Relaxed point defects in B4C (Cm)

Each is one defect in a periodic cell, named by the atoms that it adds and removes. Nearby atoms may have rearranged, and its site needn't be the most stable one. Unless it was free, the lattice is the bulk crystal's, which may come from another functional.

One C vacancy (B96C23, charge -1, atomic moments summing to 0.7 μB), loosely relaxed in r2SCAN:
119
Lattice="-4.8624 0 8.8413 -8.7532 -5.5942 -0.0008 8.7532 -5.5942 0.0008" pbc="T T T"
B -8.736 -5.594 0.009
B 0.888 -9.755 0.529
B 0.872 -7.031 0.519
B 5.262 -6.957 0.519
B -3.518 -6.943 0.55
B 0.869 -4.156 0.52
B 5.267 -4.232 0.517
B 0.888 -1.434 0.526
B -3.515 -4.244 0.55
B -6.348 -6.509 1.342
B 2.379 -6.492 1.342
B -6.344 -4.684 1.349
B 2.379 -4.699 1.339
B -1.985 -1.919 1.348
B -0.548 -10.275 1.446
B -1.984 -9.271 1.352
B -4.952 -7.508 1.424
B -2.025 -7.454 1.379
B 3.811 -7.468 1.422
B -0.577 -6.498 1.428
B -0.577 -4.69 1.426
B -4.95 -3.679 1.429
B -2.024 -3.736 1.383
B 3.812 -3.719 1.421
B -0.549 -0.911 1.445
B 0.942 -7.015 2.267
B 5.334 -6.967 2.266
B -3.532 -6.928 2.341
B -3.53 -4.259 2.341
B -7.776 -4.171 2.285
B 0.94 -4.174 2.267
B 5.334 -4.22 2.265
B 0.975 -1.427 2.277
B -2.57 -8.37 2.795
B -6.844 -5.604 2.777
B 1.816 -5.593 2.79
B -2.569 -2.815 2.795
B -4.351 -8.417 2.898
B -8.671 -5.597 2.925
B 0.01 -5.595 2.894
B -4.349 -2.77 2.901
C 1.083 -8.384 3.096
C 5.469 -5.594 3.098
C 1.08 -2.806 3.093
C -3.706 -5.595 3.23
B -0.262 -8.379 3.578
B 4.12 -5.594 3.561
B -0.264 -2.807 3.577
B -5.324 -5.581 3.946
C -1.605 -8.382 4.079
C 2.78 -5.592 4.07
C -1.606 -2.802 4.08
B -6.775 -8.4 4.399
C -5.048 -8.443 4.387
B -11.162 -5.594 4.415
C -9.429 -5.594 4.394
B -2.619 -5.594 4.419
C -0.753 -5.591 4.363
B -6.77 -2.791 4.402
C -5.044 -2.739 4.393
B -5.816 -6.991 4.833
B -5.797 -4.194 4.842
B -1.541 -9.744 4.941
B -1.586 -7.003 4.924
B 2.833 -6.94 4.944
B -1.587 -4.183 4.926
B 2.834 -4.245 4.941
B -1.541 -1.441 4.942
B -8.775 -6.495 5.748
B -0.056 -6.492 5.743
B -8.772 -4.694 5.747
B -0.055 -4.699 5.742
B -4.409 -9.316 5.769
B -7.327 -7.455 5.797
B -4.393 -7.517 5.764
B 1.383 -7.49 5.833
B -7.322 -3.731 5.8
B -4.388 -3.662 5.773
B 1.383 -3.696 5.835
B -4.408 -1.868 5.773
B -2.976 -10.284 5.853
B -3.003 -6.511 5.875
B -3.001 -4.671 5.875
B -2.977 -0.897 5.857
B -5.835 -6.963 6.65
B -1.459 -9.762 6.687
B -1.477 -7.011 6.681
B 2.894 -6.96 6.694
B -5.831 -4.217 6.651
B -1.478 -4.175 6.683
B 2.897 -4.222 6.69
B -1.459 -1.424 6.687
B -4.981 -8.397 7.205
B -9.334 -5.593 7.203
B -0.604 -5.594 7.201
B -4.979 -2.784 7.207
B -6.773 -8.374 7.307
B -11.129 -5.593 7.322
B -2.4 -5.594 7.327
B -6.771 -2.811 7.31
C -1.342 -8.388 7.512
C -5.722 -5.592 7.488
C 3.032 -5.589 7.533
C -1.344 -2.799 7.511
B -2.687 -8.387 7.986
B -7.064 -5.592 7.984
B 1.689 -5.596 7.996
B -2.689 -2.801 7.985
C -4.025 -8.393 8.5
C -8.4 -5.593 8.507
C 0.351 -5.595 8.49
C -4.027 -2.792 8.5
B -9.229 -8.394 8.837
C -7.502 -8.371 8.817
C -11.858 -5.596 8.817
B -4.865 -5.595 8.826
C -3.13 -5.593 8.815
B -9.229 -2.796 8.839
C -7.501 -2.816 8.819

One C vacancy (B96C23, charge -3, atomic moments summing to 0.6 μB), loosely relaxed in r2SCAN:
119
Lattice="-4.8624 0 8.8413 -8.7532 -5.5942 -0.0008 8.7532 -5.5942 0.0008" pbc="T T T"
B 0.004 -5.597 0.03
C 1.731 -5.595 0.012
B 0.9 -9.747 0.493
B -3.5 -6.953 0.505
B 5.249 -6.963 0.519
B -3.495 -4.237 0.506
B 5.254 -4.228 0.517
B 0.902 -1.443 0.496
B 0.871 -7.04 0.564
B 0.87 -4.151 0.563
B -1.986 -9.282 1.332
B -1.992 -7.489 1.342
B -6.352 -6.498 1.319
B -6.35 -4.697 1.313
B -1.991 -3.703 1.345
B -1.988 -1.908 1.332
B -0.55 -10.275 1.365
B -4.938 -7.485 1.411
B 3.801 -7.491 1.427
B 2.361 -6.509 1.396
B 2.362 -4.686 1.394
B -4.937 -3.707 1.415
B 3.804 -3.701 1.428
B -0.55 -0.911 1.373
B -0.573 -6.505 1.455
B -0.573 -4.685 1.452
B 0.976 -9.754 2.246
B -3.433 -6.973 2.262
B 5.323 -6.971 2.256
B -3.428 -4.219 2.261
B 5.326 -4.22 2.254
B 0.971 -1.43 2.251
B 0.887 -7.067 2.352
B 0.888 -4.126 2.35
B -8.681 -5.586 2.733
B -2.539 -8.388 2.79
B -6.918 -5.593 2.751
B 1.811 -5.596 2.83
B -2.541 -2.801 2.79
B -4.345 -8.396 2.887
B 0.013 -5.597 2.93
B -4.346 -2.798 2.888
C 5.419 -5.595 3.03
C -3.305 -5.597 3.096
C 0.982 -8.462 3.172
C 0.979 -2.731 3.171
B -4.646 -5.596 3.576
B 4.161 -5.597 3.671
B -0.306 -8.957 3.9
B -0.31 -2.27 3.897
C -1.667 -8.373 4.09
C -5.987 -5.596 4.073
C 2.785 -5.597 4.115
C -1.672 -2.825 4.093
B -6.811 -8.377 4.416
C -5.071 -8.392 4.392
B -2.427 -5.597 4.427
C -0.704 -5.596 4.404
B 6.27 -5.599 4.42
B -6.81 -2.817 4.416
C -5.069 -2.799 4.394
B -1.612 -9.769 4.897
B -5.934 -6.959 4.947
B -1.557 -7.048 4.924
B -5.933 -4.235 4.948
B -1.562 -4.15 4.93
B -1.601 -1.421 4.895
B 2.816 -6.968 4.953
B 2.817 -4.227 4.952
B -8.78 -6.507 5.662
B -8.784 -4.685 5.652
B -3.025 -10.286 5.838
B -4.425 -9.287 5.776
B -4.423 -7.491 5.765
B -0.055 -6.504 5.758
B -0.054 -4.696 5.758
B -4.423 -3.708 5.768
B -4.422 -1.912 5.773
B -3.023 -0.908 5.839
B -7.376 -7.49 5.881
B 1.382 -7.488 5.857
B -2.997 -6.502 5.86
B -2.997 -4.693 5.862
B -7.377 -3.701 5.88
B 1.381 -3.703 5.859
B -1.454 -9.765 6.636
B -1.45 -1.428 6.637
B -5.856 -6.969 6.699
B -1.486 -7.02 6.687
B 2.895 -6.98 6.692
B -5.858 -4.225 6.7
B -1.485 -4.177 6.69
B 2.894 -4.215 6.691
B -9.351 -5.593 7.144
B -4.982 -8.387 7.215
B -0.611 -5.599 7.205
B -4.982 -2.807 7.215
B -6.772 -8.395 7.329
B -11.145 -5.598 7.28
B -2.406 -5.599 7.342
B -6.771 -2.798 7.33
C -1.343 -8.396 7.506
C -5.722 -5.597 7.536
C 3.029 -5.598 7.501
C -1.34 -2.8 7.504
B -2.686 -8.406 7.959
B -7.082 -5.6 7.963
B 1.689 -5.595 7.99
B -2.685 -2.782 7.955
C -4.018 -8.374 8.493
C -8.417 -5.594 8.47
C 0.349 -5.595 8.493
C -4.016 -2.813 8.493
C -7.503 -8.384 8.81
B -13.583 -5.597 8.797
C -11.85 -5.596 8.78
B -9.241 -2.802 8.828
C -7.505 -2.804 8.809
B -0.486 -2.799 8.827

One interstitial B atom (B97C24, charge +1), relaxed in r2SCAN:
121
Lattice="-4.8624 0 8.8413 -8.7532 -5.5942 -0.0008 8.7532 -5.5942 0.0008" pbc="T T T"
B -4.366 -8.392 0.008
B 0.004 -5.571 0.005
B 0.003 -0.024 0.005
B 0.857 -9.765 0.539
B -3.496 -6.964 0.532
B 0.859 -7.017 0.539
B 5.172 -6.924 0.491
B -3.578 -4.262 0.488
B 0.934 -4.152 0.522
B 5.259 -4.224 0.534
B 0.937 -1.442 0.521
B -6.332 -6.485 1.345
B 2.37 -6.495 1.349
B -6.382 -4.696 1.347
B 2.421 -4.706 1.345
B -2.134 -3.691 1.263
B -2.136 -1.908 1.26
B -0.581 -10.31 1.45
B -1.99 -9.298 1.362
B -4.93 -7.483 1.439
B -1.989 -7.486 1.36
B 3.773 -7.479 1.425
B -4.98 -3.707 1.426
B 3.823 -3.703 1.442
B -0.581 -6.47 1.452
B -0.493 -4.628 1.46
B -0.491 -0.963 1.461
B -0.841 -2.794 1.739
B 0.934 -9.782 2.291
B -7.698 -7.046 2.316
B -3.427 -6.97 2.284
B 0.935 -7 2.29
B 5.285 -6.959 2.282
B -3.468 -4.228 2.28
B 5.327 -4.217 2.284
B 1.053 -4.142 2.319
B -2.549 -8.39 2.805
B -6.901 -5.588 2.803
B 1.852 -5.6 2.805
B -4.348 -8.391 2.925
B -8.703 -5.623 2.934
B 0.051 -5.567 2.937
B -4.411 -2.797 2.892
B -2.631 -2.796 2.873
C 1.054 -8.392 3.098
C -3.302 -5.589 3.101
C 5.451 -5.598 3.101
C 1.161 -2.796 3.152
B -0.34 -2.8 3.26
B -0.28 -8.39 3.602
B -4.634 -5.616 3.61
B 4.118 -5.571 3.61
C -1.616 -8.39 4.1
C -5.974 -5.596 4.103
C 2.78 -5.59 4.104
C -1.607 -2.799 4.102
C -5.062 -8.39 4.427
B 1.93 -8.392 4.421
C -9.448 -5.613 4.407
B -2.426 -5.582 4.427
C -0.694 -5.574 4.409
C -5.096 -2.795 4.397
B -2.426 -0.015 4.426
B -6.79 -8.394 4.457
B -1.563 -9.761 4.949
B -5.938 -4.233 4.949
B -1.556 -1.46 4.948
B -5.927 -6.957 4.973
B -1.561 -7.023 4.95
B 2.812 -6.954 4.952
B 2.828 -4.232 4.974
B -1.56 -4.135 4.95
B -4.416 -9.295 5.789
B -4.415 -7.491 5.786
B 1.364 -7.478 5.849
B -8.802 -6.507 5.768
B -0.055 -6.488 5.769
B -8.809 -4.702 5.766
B -0.05 -4.685 5.767
B -7.388 -3.711 5.849
B -4.432 -3.697 5.77
B -4.433 -1.9 5.768
B -3.003 -10.291 5.857
B -7.377 -7.484 5.872
B -3.003 -6.492 5.86
B -3.004 -4.679 5.859
B 1.378 -3.705 5.876
B -3.003 -0.917 5.858
B -1.496 -9.773 6.69
B -5.858 -6.966 6.714
B -1.493 -7.011 6.69
B 2.881 -6.971 6.698
B -5.871 -4.218 6.696
B -1.488 -4.166 6.698
B 2.897 -4.222 6.716
B -1.487 -1.429 6.696
B -4.987 -8.39 7.234
B -9.373 -5.602 7.206
B -0.619 -5.585 7.208
B -4.999 -2.797 7.218
B -6.779 -8.392 7.343
B -11.161 -5.597 7.323
B -2.408 -5.593 7.325
B -6.811 -2.798 7.301
C -1.413 -8.392 7.5
C -5.73 -5.581 7.535
C 3.023 -5.608 7.535
C -1.33 -2.797 7.528
B -2.753 -8.388 7.986
B -7.086 -5.623 7.963
B 1.667 -5.566 7.965
B -2.678 -2.797 7.963
C -4.068 -8.39 8.546
C -8.421 -5.611 8.494
C 0.332 -5.575 8.497
C -4.014 -2.796 8.487
C -7.632 -2.796 8.738
C -7.493 -8.391 8.831
B -0.555 -8.393 8.811
C -11.877 -5.587 8.816
C -3.125 -5.599 8.818

One interstitial B atom (B97C24, charge +3), loosely relaxed in r2SCAN:
121
Lattice="-4.8624 0 8.8413 -8.7532 -5.5942 -0.0008 8.7532 -5.5942 0.0008" pbc="T T T"
B 0.866 -9.756 0.519
B 0.869 -7.028 0.518
B 5.233 -6.956 0.52
B -3.506 -6.936 0.514
B 5.246 -4.252 0.515
B -3.518 -4.231 0.518
B 0.824 -4.16 0.473
B 0.827 -1.438 0.474
B -2.016 -7.484 1.349
B -6.438 -6.489 1.331
B 2.385 -6.5 1.349
B -6.368 -4.689 1.348
B 2.314 -4.7 1.33
B -2.02 -3.693 1.324
B -2.02 -1.903 1.324
B -0.588 -10.286 1.433
B -2.018 -9.302 1.35
B -4.923 -7.486 1.448
B 3.808 -7.483 1.438
B -0.586 -6.498 1.434
B -0.61 -4.673 1.418
B -4.945 -3.703 1.438
B -0.609 -0.919 1.42
B 3.824 -3.696 1.451
B 2.389 -2.776 1.879
B 0.939 -9.758 2.272
B -3.433 -6.954 2.305
B 0.943 -7.023 2.27
B 5.323 -6.971 2.275
B -3.43 -4.216 2.273
B 0.874 -4.233 2.272
B 5.318 -4.232 2.304
B 0.877 -1.359 2.274
B -2.533 -8.39 2.799
B -6.948 -5.579 2.812
B 1.807 -5.604 2.809
B -2.53 -2.796 2.782
B -8.759 -5.556 2.924
B -0.005 -5.631 2.924
B -4.343 -2.797 2.916
B -4.306 -8.392 2.996
C 1.313 -2.794 3.025
C 1.067 -8.39 3.093
C -3.307 -5.587 3.102
C 5.445 -5.6 3.103
B -0.153 -2.804 3.302
B -0.264 -8.389 3.619
B -4.64 -5.555 3.61
B 4.111 -5.63 3.61
C -1.453 -2.796 4.001
C -1.614 -8.389 4.092
C -5.993 -5.601 4.08
C 2.759 -5.583 4.08
C -5.048 -8.391 4.448
B 1.944 -8.391 4.413
C -9.455 -5.584 4.399
B -2.426 -5.584 4.416
C -0.702 -5.6 4.399
C -5.082 -2.794 4.389
B -2.427 -0.011 4.416
B -6.767 -8.391 4.48
B 2.805 -6.953 4.942
B -5.945 -4.232 4.941
B -1.514 -4.146 4.905
B -1.511 -1.448 4.904
B -1.568 -9.754 4.951
B -1.566 -7.027 4.95
B -5.927 -6.94 4.968
B 2.83 -4.246 4.967
B -4.418 -9.302 5.793
B -4.419 -7.483 5.789
B 1.364 -7.483 5.847
B -8.794 -6.488 5.759
B -0.054 -6.5 5.769
B -8.806 -4.69 5.765
B -2.994 -4.656 5.826
B -0.042 -4.7 5.758
B -7.388 -3.703 5.848
B -4.434 -3.695 5.753
B -4.435 -1.898 5.751
B -2.992 -0.935 5.829
B -3.003 -10.294 5.852
B -7.386 -7.477 5.853
B -3.003 -6.486 5.854
B 1.369 -3.71 5.857
B -1.492 -9.766 6.693
B -5.869 -6.968 6.706
B -1.491 -7.015 6.693
B 2.877 -6.967 6.686
B -5.873 -4.22 6.685
B -1.477 -4.162 6.671
B 2.885 -4.221 6.706
B -1.476 -1.429 6.67
B -4.993 -8.391 7.228
B -9.371 -5.595 7.205
B -0.619 -5.591 7.206
B -5.016 -2.795 7.194
B -6.795 -8.393 7.325
B -11.16 -5.609 7.305
B -2.408 -5.579 7.305
B -6.801 -2.797 7.315
C -1.366 -8.391 7.516
C -5.748 -5.591 7.514
C 3.002 -5.597 7.518
C -1.347 -2.795 7.513
B -2.728 -2.801 7.855
B -2.709 -8.393 7.975
B -7.097 -5.574 7.974
B 1.653 -5.611 7.976
C -4.041 -8.391 8.516
C -8.431 -5.595 8.504
C 0.318 -5.591 8.505
C -4.043 -2.798 8.47
C -7.53 -8.39 8.816
B -0.502 -8.392 8.835
C -11.9 -5.611 8.792
B -4.886 -5.606 8.822
C -3.145 -5.574 8.792
B 3.865 -5.586 8.825
C -7.525 -2.796 8.801
B -0.475 -2.797 8.807

One interstitial B atom (B97C24, charge -1), relaxed in r2SCAN:
121
Lattice="-4.8624 0 8.8413 -8.7532 -5.5942 -0.0008 8.7532 -5.5942 0.0008" pbc="T T T"
B 4.36 -8.362 0.009
B -0.063 -5.606 0.003
B 0.86 -9.747 0.512
B 0.839 -7.038 0.518
B -3.466 -6.887 0.495
B 5.238 -6.933 0.539
B -3.525 -4.203 0.527
B 0.725 -4.147 0.529
B 0.854 -1.456 0.515
B 5.143 -4.207 0.575
B 3.298 -3.354 0.876
B -1.963 -9.243 1.331
B -2 -7.468 1.334
B -4.925 -7.354 1.339
B -6.386 -6.435 1.312
B 2.258 -4.755 1.339
B -6.393 -4.659 1.338
B -2.007 -1.891 1.341
B -0.572 -10.269 1.419
B -0.613 -6.512 1.432
B 2.311 -6.53 1.373
B -0.642 -4.71 1.434
B -4.963 -3.681 1.442
B -2.029 -3.692 1.352
B -0.579 -0.9 1.433
B 3.786 -7.459 1.457
B 3.892 -4.306 1.972
B -3.234 -9.875 2.338
B 0.928 -9.757 2.269
B -3.472 -6.978 2.266
B 0.878 -7.035 2.28
B 5.33 -6.942 2.298
B -3.458 -4.21 2.278
B 0.881 -4.188 2.276
B 0.943 -1.412 2.261
B -2.518 -8.373 2.776
B -6.943 -5.578 2.783
B 1.725 -5.635 2.848
B -2.57 -2.789 2.797
B -4.344 -8.405 2.904
B -8.737 -5.586 2.903
B -0.028 -5.612 2.918
B -4.363 -2.779 2.918
C 1.063 -8.401 3.106
C -3.326 -5.6 3.102
C 1.062 -2.795 3.084
C 5.536 -5.619 3.151
B 4.031 -5.4 3.191
B -0.274 -8.383 3.583
B -4.665 -5.577 3.587
B -0.277 -2.788 3.575
C 2.776 -5.616 4.046
C -1.61 -8.373 4.092
C -6.003 -5.58 4.081
C -1.614 -2.79 4.084
C -5.081 -8.388 4.389
B 1.945 -8.376 4.425
C -9.447 -5.579 4.402
B -2.454 -5.588 4.429
C -0.729 -5.595 4.405
C -5.08 -2.777 4.402
B 1.938 -2.802 4.408
B -2.431 -0.019 4.45
B -1.564 -9.746 4.947
B -5.949 -6.951 4.936
B 2.829 -6.926 4.933
B 2.811 -4.264 4.912
B -5.941 -4.215 4.95
B -1.573 -7.019 4.957
B -1.576 -4.15 4.95
B -1.552 -1.426 4.953
B -4.435 -9.299 5.746
B -3.006 -10.272 5.847
B -7.388 -7.48 5.841
B -4.438 -7.491 5.759
B -8.809 -6.481 5.765
B -0.062 -6.49 5.779
B -8.803 -4.678 5.761
B -0.068 -4.692 5.765
B -4.429 -3.681 5.771
B 1.365 -3.707 5.835
B -4.421 -1.883 5.767
B 1.377 -7.47 5.852
B -3.02 -6.49 5.858
B -3.018 -4.67 5.856
B -7.382 -3.687 5.858
B -3.005 -0.896 5.863
B -1.494 -9.75 6.693
B -5.876 -6.97 6.68
B -1.505 -6.999 6.705
B 2.889 -6.965 6.692
B -5.86 -4.204 6.693
B 2.88 -4.225 6.672
B -1.502 -4.134 6.696
B -1.506 -1.405 6.677
B -4.999 -8.396 7.191
B -9.374 -5.573 7.201
B -0.632 -5.573 7.219
B -4.953 -2.783 7.223
B -6.784 -8.396 7.304
B -11.167 -5.586 7.315
B -2.437 -5.573 7.331
B -6.776 -2.784 7.327
C -1.362 -2.741 7.449
C -1.371 -8.374 7.529
C -5.747 -5.598 7.495
C 2.995 -5.589 7.521
B -2.719 -8.388 7.988
B 1.654 -5.563 8.01
B -7.085 -5.549 7.968
B -2.529 -2.947 8.416
C -4.061 -8.389 8.487
C 0.313 -5.555 8.523
C -8.414 -5.533 8.484
C -4.035 -2.819 8.515
B -9.136 -8.258 8.671
C -7.492 -8.362 8.809
C -11.898 -5.58 8.801
C -3.197 -5.605 8.819
B 3.881 -5.597 8.834
C -7.519 -2.776 8.818

One interstitial B atom (B97C24, charge -3), loosely relaxed in r2SCAN:
121
Lattice="-4.8624 0 8.8413 -8.7532 -5.5942 -0.0008 8.7532 -5.5942 0.0008" pbc="T T T"
B -4.367 -8.402 0.018
B 0.041 -5.616 0.006
B 0.906 -9.762 0.528
B -3.495 -6.955 0.544
B 0.914 -7.041 0.54
B 5.306 -6.963 0.473
B -3.428 -4.24 0.453
B 0.907 -4.165 0.507
B 5.273 -4.243 0.534
B 0.9 -1.443 0.516
B -6.327 -4.715 1.344
B 2.413 -4.703 1.343
B -4.868 -3.734 1.348
B -1.93 -3.714 1.277
B -1.945 -1.898 1.287
B -0.55 -10.281 1.424
B -1.99 -9.293 1.361
B -4.933 -7.492 1.445
B -1.996 -7.482 1.371
B 3.878 -7.492 1.379
B -6.348 -6.509 1.356
B -0.542 -6.511 1.44
B 2.429 -6.504 1.362
B -0.525 -4.696 1.406
B 3.83 -3.715 1.444
B -0.538 -0.908 1.411
B 5.421 -6.951 2.188
B -3.31 -4.263 2.165
B 0.984 -7.023 2.286
B -3.462 -6.936 2.323
B 5.322 -4.251 2.301
B -7.785 -4.185 2.27
B 0.966 -4.177 2.262
B 0.96 -1.426 2.27
B -2.503 -2.808 2.719
B -2.557 -8.391 2.798
B -6.902 -5.61 2.813
B 1.855 -5.574 2.811
B -4.253 -2.859 2.756
B -4.347 -8.4 2.915
B -8.715 -5.6 2.894
B 0.044 -5.601 2.892
C 1.07 -8.409 3.089
C 5.409 -5.623 3.076
C -3.367 -5.543 3.102
C 1.076 -2.802 3.101
B -0.253 -8.436 3.604
B -0.263 -2.81 3.586
B 4.085 -6.074 3.702
B -4.69 -4.997 3.702
C -1.601 -8.409 4.093
C -6.012 -5.655 4.117
C 2.724 -5.492 4.116
C -1.607 -2.808 4.074
B -5.021 -3.406 4.2
C -4.771 -1.866 4.298
B -6.81 -8.381 4.439
C -5.068 -8.395 4.406
C -9.455 -5.605 4.391
B -2.459 -5.592 4.397
C -0.7 -5.596 4.384
B -6.835 -2.894 4.444
B -2.457 -0.026 4.398
B -1.57 -9.782 4.944
B -5.911 -6.972 4.927
B -1.552 -7.032 4.929
B 2.644 -6.859 4.931
B -1.576 -4.175 4.946
B 2.813 -4.201 4.934
B -1.553 -1.438 4.945
B -6.114 -4.358 5.025
B -4.428 -9.305 5.768
B -4.415 -7.508 5.765
B 1.376 -7.49 5.844
B -8.791 -6.499 5.769
B -0.041 -6.5 5.755
B -8.821 -4.706 5.793
B -0.048 -4.696 5.758
B -4.453 -3.838 5.831
B -4.323 -1.89 5.787
B -3.006 -10.301 5.856
B -7.359 -7.478 5.863
B -2.986 -6.526 5.851
B -3.007 -4.743 5.907
B -7.447 -3.733 5.917
B 1.38 -3.694 5.868
B -2.956 -0.913 5.938
B -1.493 -9.782 6.694
B -10.202 -7.023 6.703
B -5.845 -6.984 6.696
B -1.467 -7.028 6.676
B 2.868 -6.976 6.703
B -5.903 -4.257 6.744
B -1.479 -4.188 6.696
B 2.896 -4.222 6.695
B -4.978 -8.402 7.216
B -9.352 -5.604 7.214
B -0.592 -5.605 7.202
B -4.998 -2.811 7.177
B -6.775 -8.397 7.337
B -11.124 -5.595 7.344
B -2.372 -5.626 7.332
B -6.778 -2.818 7.321
C -1.334 -8.399 7.494
C 3.055 -5.587 7.531
C -1.341 -2.81 7.528
C -5.707 -5.644 7.56
B -2.711 -2.786 7.931
B -2.672 -8.394 7.983
B 1.707 -5.65 7.951
B -7.055 -5.6 7.975
C -4.007 -8.398 8.502
C -8.392 -5.62 8.478
C 0.371 -5.587 8.474
C -4.034 -2.8 8.481
C -7.495 -8.391 8.83
B -13.587 -5.596 8.836
C -11.854 -5.605 8.824
C -3.095 -5.603 8.82
B -9.196 -2.811 8.797
C -7.453 -2.803 8.769

One interstitial B atom (B97C24, charge +2, atomic moments summing to 0.6 μB), loosely relaxed in r2SCAN:
121
Lattice="-4.8624 0 8.8413 -8.7532 -5.5942 -0.0008 8.7532 -5.5942 0.0008" pbc="T T T"
B 0.861 -9.756 0.522
B 0.863 -7.033 0.522
B 5.232 -6.956 0.521
B -3.512 -6.939 0.522
B -3.519 -4.232 0.519
B 0.812 -4.17 0.481
B 5.236 -4.247 0.524
B 0.815 -1.43 0.479
B -6.43 -6.475 1.334
B 2.378 -6.507 1.347
B -6.372 -4.684 1.347
B 2.324 -4.71 1.33
B -2.021 -3.696 1.326
B -2.02 -1.903 1.325
B -0.586 -10.277 1.434
B -2.009 -9.296 1.352
B -2.005 -7.49 1.352
B 3.804 -7.484 1.436
B -0.585 -6.508 1.435
B -0.612 -4.684 1.423
B -4.949 -3.702 1.437
B -0.609 -0.914 1.425
B -4.909 -7.479 1.458
B 3.826 -3.702 1.453
B 2.398 -2.744 1.844
B 0.932 -9.756 2.27
B -3.419 -6.962 2.306
B 0.935 -7.024 2.269
B 5.322 -6.97 2.275
B -7.873 -6.949 2.269
B -3.431 -4.216 2.273
B 0.877 -4.235 2.265
B 5.327 -4.222 2.305
B -2.521 -8.391 2.801
B -6.942 -5.572 2.802
B 1.813 -5.609 2.798
B -2.532 -2.797 2.784
B -8.751 -5.564 2.927
B 0.003 -5.622 2.926
B -4.345 -2.797 2.914
B -4.307 -8.391 2.984
C 1.319 -2.793 3.003
C 1.07 -8.39 3.09
C -3.302 -5.588 3.103
C 5.45 -5.598 3.102
B -0.153 -2.8 3.254
B -0.262 -8.39 3.601
B -4.638 -5.562 3.603
B 4.114 -5.623 3.6
C -1.446 -2.796 3.994
C -1.603 -8.39 4.097
C -5.989 -5.6 4.077
C 2.763 -5.585 4.076
C -5.049 -8.391 4.441
B 1.94 -8.391 4.412
C -9.452 -5.585 4.402
B -2.422 -5.583 4.417
C -0.699 -5.6 4.403
C -5.084 -2.795 4.389
B -2.424 -0.012 4.417
B -6.778 -8.391 4.465
B 2.806 -6.953 4.94
B -5.944 -4.232 4.939
B -1.511 -4.141 4.906
B -1.509 -1.452 4.904
B -1.565 -9.755 4.953
B -1.563 -7.026 4.952
B -5.929 -6.944 4.961
B 2.828 -4.242 4.959
B -4.42 -9.3 5.788
B -4.42 -7.485 5.785
B 1.364 -7.483 5.846
B -8.796 -6.492 5.763
B -0.054 -6.498 5.771
B -8.807 -4.693 5.769
B -2.991 -4.657 5.826
B -0.043 -4.697 5.763
B -7.389 -3.704 5.847
B -4.433 -3.696 5.753
B -4.434 -1.899 5.75
B -2.991 -0.935 5.827
B -3.003 -10.294 5.851
B -7.386 -7.48 5.85
B -3.003 -6.486 5.853
B 1.368 -3.708 5.853
B -1.494 -9.768 6.695
B -5.871 -6.969 6.701
B -1.493 -7.013 6.694
B 2.877 -6.967 6.684
B -5.874 -4.221 6.682
B -1.483 -4.16 6.677
B 2.883 -4.22 6.7
B -1.482 -1.433 6.675
B -4.993 -8.392 7.223
B -9.372 -5.597 7.207
B -0.619 -5.589 7.209
B -5.012 -2.796 7.191
B -6.792 -8.392 7.323
B -11.163 -5.612 7.306
B -2.411 -5.578 7.307
B -6.799 -2.797 7.312
C -1.371 -8.391 7.518
C -5.752 -5.593 7.512
C 2.997 -5.596 7.514
C -1.368 -2.795 7.527
B -2.713 -8.394 7.988
B -7.098 -5.581 7.978
B 1.651 -5.603 7.979
B -2.73 -2.798 7.955
C -4.048 -8.394 8.515
C -8.431 -5.596 8.507
C 0.318 -5.589 8.51
C -4.075 -2.8 8.484
B -9.219 -8.389 8.808
C -7.527 -8.391 8.812
B -0.502 -8.392 8.836
C -11.9 -5.618 8.795
B -4.89 -5.604 8.826
C -3.143 -5.574 8.799
B 3.857 -5.588 8.829
C -7.524 -2.796 8.8
